Relaxed structures from a DFT study of one Ca atom on free-standing pristine monolayer 1T-HfSe2

They can include metastable forms and reference structures, such as a clean host or a free molecule. Learned potentials proposed many of the starting structures, and made any amorphous part.

A slab (CaHf16Se32), relaxed in r2SCAN+rVV10:
49
Lattice="15.019 0 0 -7.5095 13.0068 0 0 0 17" pbc="T T F"
Se 8.446 9.175 6.1
Se -4.656 12.491 6.122
Se 6.531 12.489 6.112
Se 0.939 2.697 6.163
Se 4.738 2.724 6.156
Se 8.446 2.716 6.202
Se 12.154 2.723 6.154
Se 6.584 5.915 6.171
Se 10.308 5.915 6.165
Se -0.95 5.96 6.168
Se 2.825 5.958 6.167
Se -2.832 9.23 6.162
Se 0.938 9.231 6.158
Se 4.707 9.229 6.161
Se -0.908 12.504 6.167
Se 2.781 12.506 6.171
Hf 8.444 11.379 7.475
Hf 2.886 1.676 7.675
Hf 14.006 1.679 7.67
Hf -2.81 4.881 7.743
Hf 0.936 4.88 7.705
Hf 4.681 4.878 7.747
Hf 6.556 8.045 7.663
Hf 10.335 8.046 7.664
Hf -0.937 8.127 7.708
Hf 2.808 8.128 7.709
Hf -2.738 11.419 7.675
Hf 0.935 11.377 7.749
Hf 4.613 11.418 7.67
Hf 6.593 1.641 7.788
Hf 10.299 1.639 7.787
Hf 8.446 4.85 7.787
Se 0.936 0.533 9.236
Se -4.701 10.298 9.231
Se 6.573 10.299 9.228
Se 4.667 0.526 9.298
Se 8.448 0.526 9.346
Se 12.226 0.525 9.294
Se -0.934 3.781 9.284
Se 2.805 3.782 9.282
Se 6.558 3.801 9.336
Se 10.335 3.801 9.329
Se 0.936 7.044 9.279
Se -2.828 7.056 9.288
Se 4.703 7.058 9.289
Se 8.445 7.077 9.29
Se -0.955 10.294 9.281
Se 2.83 10.296 9.283
Ca 8.447 11.376 10.9

A slab (CaHf16Se32), relaxed in r2SCAN+rVV10:
49
Lattice="15.019 0 0 -7.5095 13.0068 0 0 0 17" pbc="T T F"
Se 0.995 2.734 6.166
Se 12.222 2.734 6.165
Se 4.762 2.752 6.166
Se 8.45 2.755 6.167
Se 6.608 5.944 6.168
Se -0.902 5.979 6.174
Se 2.864 5.979 6.197
Se 10.351 5.979 6.197
Se -2.784 9.239 6.174
Se 0.981 9.24 6.176
Se 4.741 9.219 6.166
Se 8.476 9.221 6.165
Se -4.647 12.505 6.166
Se -0.902 12.501 6.197
Se 2.843 12.506 6.166
Se 6.609 12.489 6.212
Hf 4.669 11.37 7.648
Hf -0.901 1.717 7.652
Hf 2.942 1.7 7.701
Hf 10.273 1.7 7.696
Hf -2.786 4.918 7.738
Hf 0.982 4.918 7.739
Hf 6.607 8.05 7.696
Hf -4.645 8.138 7.738
Hf 2.837 8.136 7.741
Hf -0.905 8.152 7.724
Hf -6.475 11.371 7.653
Hf -2.761 11.403 7.739
Hf 0.953 11.4 7.741
Hf 6.606 1.646 7.78
Hf 4.727 4.901 7.78
Hf 8.488 4.903 7.781
Se 1.012 0.587 9.298
Se 4.718 0.562 9.318
Se 8.496 0.564 9.316
Se 12.202 0.586 9.295
Se -0.903 3.803 9.287
Se 2.844 3.808 9.318
Se 6.607 3.817 9.324
Se 10.37 3.807 9.317
Se -2.778 7.07 9.309
Se 0.972 7.069 9.311
Se 4.734 7.079 9.316
Se 8.48 7.081 9.317
Se -4.67 10.326 9.287
Se -0.903 10.317 9.31
Se 2.866 10.328 9.286
Se 6.607 10.277 9.295
Ca 6.607 12.488 10.835
